Relaxed structures: Fm-3m CoSi2(111) on P63/mmc Al5C3N(0001)

7 cells of CoSi2(111) on 9 of Al5C3N(0001), with [12-3] along [11-20]; the film is strained by +0.4% and +0.4% in the plane and −0.1% along its normal. The learned potential PET-MAD placed the film on the substrate, for up to three pairs of terminations. DFT then relaxed up to 6 Å on each side of the interface, with the rest of the substrate held and the rest of the film rigid, and the same atoms of each slab alone.

The interface (90 Al, 54 C, 28 Co, 18 N and 56 Si atoms), relaxed in r2SCAN+rVV10:
246
Lattice="9.9668 0 0 -4.9834 8.6315 0 0 0 44.8" pbc="T T F"
N -1.659 2.874 6.761
N 1.663 2.874 6.761
N 4.986 2.874 6.761
N -3.32 5.751 6.761
N 0.002 5.751 6.761
N 3.325 5.751 6.761
N -4.981 8.628 6.761
N -1.659 8.628 6.761
N 1.663 8.628 6.761
Al 1.663 0.956 6.901
Al 4.985 0.956 6.901
Al 8.307 0.956 6.901
Al 0.002 3.833 6.901
Al 3.324 3.833 6.901
Al 6.646 3.833 6.901
Al -1.66 6.71 6.901
Al 1.663 6.71 6.901
Al 4.985 6.71 6.901
Al -1.66 2.873 8.791
Al 1.662 2.873 8.791
Al 4.985 2.873 8.791
Al -3.321 5.75 8.791
Al 0.001 5.75 8.791
Al 3.324 5.75 8.791
Al -4.982 8.628 8.791
Al -1.66 8.628 8.791
Al 1.663 8.628 8.791
C 1.663 0.955 9.112
C 4.985 0.955 9.112
C 8.308 0.955 9.112
C 0.002 3.833 9.112
C 3.324 3.833 9.112
C 6.647 3.833 9.112
C -1.659 6.71 9.112
C 1.663 6.71 9.112
C 4.986 6.71 9.112
Al 1.661 0.959 11.023
Al 4.984 0.959 11.023
Al 8.306 0.959 11.023
Al 0 3.836 11.023
Al 3.322 3.836 11.023
Al 6.645 3.836 11.023
Al -1.661 6.714 11.023
Al 1.661 6.714 11.023
Al 4.984 6.714 11.023
C 0 0 12.013
C 3.322 0 12.013
C 6.644 0 12.013
C -1.661 2.877 12.013
C 1.661 2.877 12.013
C 4.983 2.877 12.013
C -3.322 5.754 12.013
C 0 5.754 12.013
C 3.322 5.754 12.013
Al 0 1.918 13.005
Al 3.322 1.918 13.005
Al 6.645 1.918 13.005
Al -1.661 4.795 13.005
Al 1.661 4.795 13.005
Al 4.983 4.795 13.005
Al -3.322 7.672 13.005
Al 0 7.672 13.005
Al 3.322 7.672 13.005
C 0 1.918 14.921
C 3.322 1.918 14.921
C 6.645 1.918 14.921
C -1.661 4.795 14.921
C 1.661 4.795 14.921
C 4.983 4.795 14.921
C -3.322 7.672 14.921
C 0 7.672 14.921
C 3.322 7.672 14.921
Al 0 0 15.212
Al 3.322 0 15.212
Al 6.644 0 15.212
Al -1.661 2.877 15.212
Al 1.661 2.877 15.212
Al 4.983 2.877 15.212
Al -3.322 5.754 15.212
Al 0 5.754 15.212
Al 3.322 5.754 15.212
N 0 0 17.203
N 3.322 0 17.203
N 6.644 0 17.203
Al 0 1.918 17.203
Al 3.322 1.918 17.203
Al 6.645 1.918 17.203
N -1.661 2.877 17.203
N 1.661 2.877 17.203
N 4.983 2.877 17.203
Al -1.661 4.795 17.203
Al 1.661 4.795 17.203
Al 4.983 4.795 17.203
N -3.322 5.754 17.203
N 0 5.754 17.203
N 3.322 5.754 17.203
Al -3.322 7.672 17.203
Al 0 7.672 17.203
Al 3.322 7.672 17.203
Al 0 0 19.193
Al 3.322 0 19.193
Al 6.644 0 19.193
Al -1.661 2.877 19.193
Al 1.661 2.877 19.193
Al 4.983 2.877 19.193
Al -3.322 5.754 19.193
Al 0 5.754 19.193
Al 3.322 5.754 19.193
C 0 1.918 19.485
C 3.322 1.918 19.485
C 6.645 1.918 19.485
C -1.661 4.795 19.485
C 1.661 4.795 19.485
C 4.983 4.795 19.485
C -3.322 7.672 19.485
C 0 7.672 19.485
C 3.322 7.672 19.485
Al 0.014 1.937 21.392
Al 3.286 1.906 21.416
Al 6.61 1.896 21.385
Al -1.639 4.835 21.384
Al 1.678 4.814 21.397
Al 4.963 4.779 21.401
Al 3.378 7.64 21.4
Al -3.319 7.662 21.42
Al -0.01 7.699 21.402
C -1.632 2.888 22.309
C 6.598 0.03 22.364
C 1.659 2.858 22.415
C 4.958 2.875 22.399
C 3.343 5.738 22.398
C -3.284 5.767 22.411
C 0.003 5.799 22.374
C 4.996 8.578 22.409
C 3.291 0.012 22.494
Al 8.294 0.956 23.294
Al 6.726 3.828 23.291
Al 0.023 3.887 23.334
Al 1.663 6.782 23.328
Al 3.288 3.819 23.401
Al 1.548 0.908 23.494
Al 4.907 1.013 23.455
Al 5.046 6.608 23.453
Al -1.606 6.739 23.484
C 8.286 0.967 25.147
C 6.776 3.786 25.164
C 0.037 3.943 25.226
C 1.727 6.852 25.216
C 3.27 3.802 25.329
C 5.051 6.499 25.425
C 1.445 0.902 25.491
C 4.872 1.096 25.452
Al 5.064 3.08 25.498
C -1.556 6.78 25.471
Al 6.627 0.146 25.624
Al -1.531 2.831 25.551
Al 3.22 5.723 25.564
Al 1.57 2.877 25.676
Al 0.196 5.808 25.749
Al 4.678 8.429 25.749
Al 3.197 0.084 25.849
Al -3.097 5.583 25.773
Si 4.498 1.655 27.438
Si 5.042 5.884 27.403
Si 0.997 0.781 27.543
Co 3.608 3.951 27.534
Si -1.426 6.813 27.526
Si 1.421 4.436 27.845
Si 7.838 3.205 27.952
Si 2.224 8.098 27.962
Co 3.023 0.261 28.366
Co 0.091 2.753 28.357
Co -2.903 5.292 28.355
Co 0.726 6.406 28.385
Co 4.396 7.811 28.354
Co 6.481 1.508 28.48
Si 5.594 3.608 28.912
Si 2.299 2.338 29.017
Si 2.999 6.028 28.981
Si -0.743 4.841 29.139
Si -3.472 7.354 29.119
Si 8.644 1.152 29.181
Si 0.083 8.468 29.179
Si 3.628 4.002 30.588
Si -2.8 5.279 30.644
Si 2.946 0.299 30.655
Si 6.491 1.534 30.712
Si 0.082 2.783 30.651
Si 0.773 6.463 30.671
Si 4.374 7.737 30.652
Co 2.237 2.397 31.318
Co 5.717 3.613 31.292
Co 2.938 6.028 31.286
Co 8.63 1.147 31.437
Co -0.654 4.83 31.4
Co -3.492 7.311 31.414
Co 0.085 8.527 31.437
Si 0.811 0.754 32.138
Si 4.34 1.962 32.148
Si 7.86 3.207 32.132
Si 1.49 4.426 32.141
Si 5.049 5.662 32.141
Si -1.363 6.886 32.147
Si 2.234 8.092 32.133
Si 8.608 1.133 33.676
Si 2.201 2.366 33.676
Si 5.761 3.599 33.676
Si -0.647 4.832 33.676
Si 2.913 6.065 33.676
Si -3.494 7.298 33.676
Si 0.065 8.531 33.676
Co 0.774 0.722 34.436
Co 4.334 1.955 34.436
Co 7.893 3.188 34.436
Co 1.486 4.421 34.436
Co 5.046 5.654 34.436
Co -1.362 6.887 34.436
Co 2.198 8.12 34.436
Si 2.913 0.312 35.202
Si 6.472 1.545 35.202
Si 0.065 2.778 35.202
Si 3.625 4.011 35.202
Si -2.783 5.244 35.202
Si 0.777 6.477 35.202
Si 4.337 7.71 35.202
Si 0.776 0.722 36.733
Si 4.336 1.956 36.733
Si 7.896 3.189 36.733
Si 1.488 4.422 36.733
Si 5.048 5.655 36.733
Si -1.359 6.888 36.733
Si 2.2 8.121 36.733
Co 2.912 0.31 37.5
Co 6.472 1.543 37.5
Co 0.064 2.776 37.5
Co 3.624 4.01 37.5
Co -2.783 5.242 37.5
Co 0.776 6.476 37.5
Co 4.336 7.709 37.5
Si 8.606 1.135 38.113
Si 2.199 2.368 38.113
Si 5.758 3.601 38.113
Si -0.649 4.835 38.113
Si 2.911 6.067 38.113
Si -3.497 7.301 38.113
Si 0.063 8.534 38.113

The strained slab of Fm-3m CoSi2(111) alone (28 Co and 56 Si atoms), relaxed in r2SCAN+rVV10:
84
Lattice="9.9668 0 0 -4.9834 8.6315 0 0 0 24" pbc="T T F"
Si 0.81 0.728 6.785
Si 4.369 1.961 6.785
Si 7.929 3.194 6.785
Si 1.522 4.427 6.785
Si 5.081 5.66 6.785
Si -1.326 6.893 6.785
Si 2.234 8.126 6.785
Co 2.947 0.317 7.433
Co 6.506 1.55 7.433
Co 0.099 2.783 7.433
Co 3.659 4.016 7.433
Co -2.749 5.249 7.433
Co 0.811 6.482 7.433
Co 4.37 7.715 7.433
Si 8.636 1.141 8.184
Si 2.229 2.374 8.184
Si 5.789 3.607 8.184
Si -0.619 4.84 8.184
Si 2.941 6.073 8.183
Si -3.466 7.306 8.183
Si 0.093 8.539 8.184
Si 2.946 0.329 9.712
Si 6.506 1.562 9.712
Si 0.099 2.795 9.712
Si 3.658 4.028 9.712
Si -2.749 5.261 9.712
Si 0.81 6.494 9.712
Si 4.37 7.727 9.712
Co 8.635 1.152 10.48
Co 2.228 2.385 10.48
Co 5.788 3.618 10.48
Co -0.619 4.851 10.48
Co 2.94 6.084 10.48
Co -3.467 7.317 10.48
Co 0.092 8.55 10.48
Si 0.802 0.742 11.214
Si 4.362 1.975 11.214
Si 7.921 3.208 11.214
Si 1.514 4.441 11.214
Si 5.074 5.674 11.214
Si -1.334 6.907 11.214
Si 2.226 8.14 11.214
Si 8.628 1.14 12.765
Si 2.221 2.373 12.765
Si 5.781 3.606 12.765
Si -0.627 4.839 12.765
Si 2.933 6.072 12.765
Si -3.474 7.305 12.765
Si 0.085 8.538 12.765
Co 0.794 0.728 13.525
Co 4.354 1.961 13.525
Co 7.913 3.194 13.525
Co 1.506 4.427 13.525
Co 5.066 5.66 13.525
Co -1.342 6.893 13.525
Co 2.218 8.126 13.525
Si 2.933 0.318 14.291
Si 6.492 1.551 14.291
Si 0.085 2.784 14.291
Si 3.645 4.018 14.291
Si -2.762 5.251 14.291
Si 0.797 6.484 14.291
Si 4.357 7.717 14.291
Si 0.796 0.729 15.823
Si 4.356 1.962 15.823
Si 7.916 3.195 15.823
Si 1.509 4.428 15.823
Si 5.068 5.661 15.823
Si -1.339 6.894 15.823
Si 2.22 8.127 15.823
Co 2.932 0.317 16.589
Co 6.492 1.55 16.589
Co 0.085 2.783 16.589
Co 3.644 4.016 16.589
Co -2.763 5.249 16.589
Co 0.797 6.482 16.589
Co 4.356 7.715 16.589
Si 8.626 1.142 17.202
Si 2.219 2.375 17.202
Si 5.778 3.608 17.202
Si -0.629 4.841 17.202
Si 2.931 6.074 17.202
Si -3.476 7.307 17.202
Si 0.083 8.54 17.202

The interface (90 Al, 54 C, 28 Co, 18 N and 56 Si atoms), relaxed in r2SCAN+rVV10:
246
Lattice="9.9668 0 0 -4.9834 8.6315 0 0 0 44.8" pbc="T T F"
Al 1.661 2.876 6.512
Al 4.983 2.876 6.512
Al 8.305 2.876 6.512
Al -0.001 5.753 6.512
Al 3.322 5.753 6.512
Al 6.644 5.753 6.512
Al -1.662 8.63 6.512
Al 1.661 8.63 6.512
Al 4.983 8.63 6.512
C 0 1.917 6.755
C 3.322 1.917 6.755
C 6.644 1.917 6.755
C -1.662 4.794 6.755
C 1.661 4.794 6.755
C 4.983 4.794 6.755
C -3.323 7.671 6.755
C 0 7.671 6.755
C 3.322 7.671 6.755
Al 0.004 1.916 8.697
Al 3.326 1.916 8.697
Al 6.648 1.916 8.697
Al -1.658 4.793 8.697
Al 1.665 4.793 8.697
Al 4.987 4.793 8.697
Al -3.319 7.67 8.697
Al 0.004 7.67 8.697
Al 3.326 7.67 8.697
C -1.66 2.875 9.704
C 1.662 2.875 9.704
C 4.984 2.875 9.704
C -3.321 5.753 9.704
C 0.001 5.753 9.704
C 3.323 5.753 9.704
C -4.983 8.63 9.704
C -1.66 8.63 9.704
C 1.662 8.63 9.704
Al 1.661 0.958 10.688
Al 4.984 0.958 10.688
Al 8.306 0.958 10.688
Al 0 3.835 10.688
Al 3.323 3.835 10.688
Al 6.645 3.835 10.688
Al -1.661 6.712 10.688
Al 1.662 6.712 10.688
Al 4.984 6.712 10.688
C 1.661 0.959 12.602
C 4.983 0.959 12.602
C 8.306 0.959 12.602
C 0 3.836 12.602
C 3.322 3.836 12.602
C 6.645 3.836 12.602
C -1.661 6.713 12.602
C 1.661 6.713 12.602
C 4.983 6.713 12.602
Al 0 0 12.894
Al 3.322 0 12.894
Al 6.644 0 12.894
Al -1.661 2.877 12.894
Al 1.661 2.877 12.894
Al 4.983 2.877 12.894
Al -3.322 5.754 12.894
Al 0 5.754 12.894
Al 3.322 5.754 12.894
N 0 0 14.884
N 3.322 0 14.884
N 6.644 0 14.884
Al 1.661 0.959 14.884
Al 4.983 0.959 14.884
Al 8.306 0.959 14.884
N -1.661 2.877 14.884
N 1.661 2.877 14.884
N 4.983 2.877 14.884
Al 0 3.836 14.884
Al 3.322 3.836 14.884
Al 6.645 3.836 14.884
N -3.322 5.754 14.884
N 0 5.754 14.884
N 3.322 5.754 14.884
Al -1.661 6.713 14.884
Al 1.661 6.713 14.884
Al 4.983 6.713 14.884
Al 0 0 16.875
Al 3.322 0 16.875
Al 6.644 0 16.875
Al -1.661 2.877 16.875
Al 1.661 2.877 16.875
Al 4.983 2.877 16.875
Al -3.322 5.754 16.875
Al 0 5.754 16.875
Al 3.322 5.754 16.875
C 1.661 0.959 17.167
C 4.983 0.959 17.167
C 8.306 0.959 17.167
C 0 3.836 17.167
C 3.322 3.836 17.167
C 6.645 3.836 17.167
C -1.661 6.713 17.167
C 1.661 6.713 17.167
C 4.983 6.713 17.167
Al 1.661 0.959 19.082
Al 4.983 0.959 19.082
Al 8.306 0.959 19.082
Al 0 3.836 19.082
Al 3.322 3.836 19.082
Al 6.645 3.836 19.082
Al -1.661 6.713 19.082
Al 1.661 6.713 19.082
Al 4.983 6.713 19.082
C 0 0 20.074
C 3.322 0 20.074
C 6.644 0 20.074
C -1.661 2.877 20.074
C 1.661 2.877 20.074
C 4.983 2.877 20.074
C -3.322 5.754 20.074
C 0 5.754 20.074
C 3.322 5.754 20.074
Al 1.666 4.797 21.005
Al 0.011 1.924 21.088
Al 6.645 1.922 21.068
Al 3.313 1.97 21.079
Al -1.641 4.796 21.089
Al 4.968 4.816 21.084
Al 0.028 7.637 21.083
Al -3.351 7.657 21.069
Al 3.311 7.652 21.086
C 1.671 4.795 22.848
C 0.017 1.913 23.003
C 3.318 1.928 23.027
C 6.639 1.927 22.972
C -1.635 4.798 23.003
C 4.978 4.832 22.994
C -3.313 7.684 23.027
C -0.022 7.661 23.034
C 3.302 7.659 22.997
Al 3.326 0.016 23.067
Al 6.64 0.018 23.308
Al 5.004 2.918 23.3
Al 8.309 2.869 23.295
Al 1.642 2.964 23.342
Al -3.305 5.734 23.306
Al 4.948 8.628 23.301
Al 0.081 5.698 23.351
Al 3.256 5.72 23.354
Al 0.008 1.913 25.227
Al 3.331 1.973 25.179
Al -1.628 4.779 25.218
Al 0.005 7.646 25.219
Al -3.336 7.678 25.183
N 6.613 0.006 25.283
Al 6.637 1.933 25.254
N -1.653 2.867 25.275
N 1.671 2.899 25.318
N 4.985 2.913 25.277
Al 4.976 4.834 25.279
N 0.041 5.73 25.33
N -3.295 5.77 25.321
N 3.292 5.75 25.322
Al 3.28 7.66 25.255
N 4.969 8.61 25.32
N 3.304 0.041 25.737
Al 1.691 4.779 25.839
Si 3.258 0.228 27.627
Si 0.436 2.781 28.011
Si 3.938 4.037 28.01
Si -2.477 5.289 28.006
Si 1.119 6.502 28.044
Si 4.674 7.714 27.997
Si 6.791 1.512 28.058
Co 1.146 0.73 28.602
Co 4.625 1.922 28.565
Co -1.743 3.209 28.58
Co 1.804 4.46 28.563
Co 5.357 5.646 28.64
Co -1.024 6.898 28.632
Co 2.565 8.112 28.663
Si 2.537 2.389 29.333
Si -3.16 7.312 29.322
Si 0.392 8.532 29.347
Si 8.967 1.145 29.355
Si 6.074 3.586 29.354
Si -0.316 4.84 29.373
Si 3.244 6.059 29.403
Si 1.114 0.724 30.887
Si 4.661 1.949 30.871
Si -1.742 3.192 30.878
Si 1.819 4.423 30.879
Si 5.374 5.654 30.909
Si -1.035 6.886 30.905
Si 2.531 8.117 30.923
Co 8.942 1.139 31.645
Co 2.539 2.368 31.634
Co 6.099 3.595 31.64
Co -3.159 7.302 31.639
Co 0.393 8.539 31.643
Co -0.308 4.824 31.652
Co 3.243 6.059 31.676
Si 3.247 0.317 32.398
Si 6.807 1.546 32.39
Si 0.411 2.772 32.386
Si 3.969 4.001 32.389
Si -2.443 5.239 32.387
Si 1.106 6.477 32.391
Si 4.674 7.714 32.39
Si 8.953 1.146 33.935
Si 2.545 2.38 33.935
Si 6.105 3.613 33.935
Si -0.302 4.846 33.935
Si 3.257 6.079 33.935
Si -3.15 7.312 33.935
Si 0.41 8.545 33.935
Co 3.256 0.321 34.695
Co 6.816 1.554 34.695
Co 0.409 2.788 34.695
Co 3.968 4.021 34.695
Co -2.439 5.254 34.695
Co 1.12 6.487 34.695
Co 4.68 7.72 34.695
Si 1.121 0.736 35.461
Si 4.68 1.969 35.461
Si -1.727 3.202 35.461
Si 1.833 4.435 35.461
Si 5.392 5.668 35.461
Si -1.015 6.901 35.461
Si 2.545 8.134 35.461
Si 3.256 0.324 36.993
Si 6.816 1.557 36.993
Si 0.409 2.79 36.993
Si 3.968 4.023 36.993
Si -2.439 5.256 36.993
Si 1.121 6.489 36.993
Si 4.68 7.722 36.993
Co 1.122 0.734 37.759
Co 4.681 1.968 37.759
Co -1.726 3.2 37.759
Co 1.834 4.434 37.759
Co 5.393 5.667 37.759
Co -1.014 6.9 37.759
Co 2.546 8.133 37.759
Si 8.949 1.146 38.373
Si 2.542 2.379 38.373
Si 6.102 3.612 38.373
Si -0.305 4.845 38.373
Si 3.254 6.078 38.373
Si -3.153 7.311 38.373
Si 0.406 8.544 38.373
